Relaxed structures from a DFT study of the gas-phase reaction HfI4 + SiCl(OSiH3)3 → HfClI3 + SiI(OSiH3)3; second reactant: a molecular model of a chloride, surface modeled: silica

They can include metastable forms and fragments. Learned potentials proposed many of the starting structures.

The products' complex (1 Cl, 9 H, 1 Hf, 4 I, 3 O and 4 Si atoms, singlet), relaxed in ωB97X-D3(BJ):
22
pbc="F F F"
Hf 2.382 -0.445 1.057
I 0.789 -0.53 3.297
I 1.13 2.338 0.779
I 4.514 0.674 2.204
I 2.908 -3.062 0.981
Si -0.386 -2.197 -0.341
H -1.715 -1.842 -0.896
H -0.517 -2.989 0.892
H 0.462 -2.824 -1.37
O 0.303 -0.692 0.06
Si -0.458 0.765 -0.158
Cl 2.937 0.018 -1.222
O -1.835 0.808 0.634
Si -2.567 0.964 2.118
H -2.686 -0.373 2.737
H -3.912 1.527 1.853
H -1.778 1.89 2.959
O -0.675 1.046 -1.711
Si 0.126 1.196 -3.161
H 0.636 -0.133 -3.564
H 1.221 2.179 -3.013
H -0.879 1.68 -4.134

The reactants' complex (1 Cl, 9 H, 1 Hf, 4 I, 3 O and 4 Si atoms, singlet), relaxed in ωB97X-D3(BJ):
22
pbc="F F F"
Hf 1.666 -1.875 0.886
I 3.425 -0.134 -0.295
I 2.065 -3.886 -0.81
I 3.131 -2.39 3.045
I -0.72 -2.786 1.884
Si -3.116 0.154 1.458
H -3.662 -1.114 0.931
H -2.639 0.011 2.85
H -4.135 1.226 1.37
O -1.854 0.643 0.493
Si -0.287 0.654 0.249
Cl 0.73 0.533 2.041
O 0.212 -0.736 -0.494
Si -0.257 -1.264 -2.043
H -1.188 -0.211 -2.513
H -0.943 -2.558 -1.889
H 0.95 -1.328 -2.883
O 0.17 1.935 -0.569
Si 1.377 3.039 -0.863
H 0.697 4.331 -1.115
H 2.247 3.141 0.329
H 2.133 2.617 -2.061
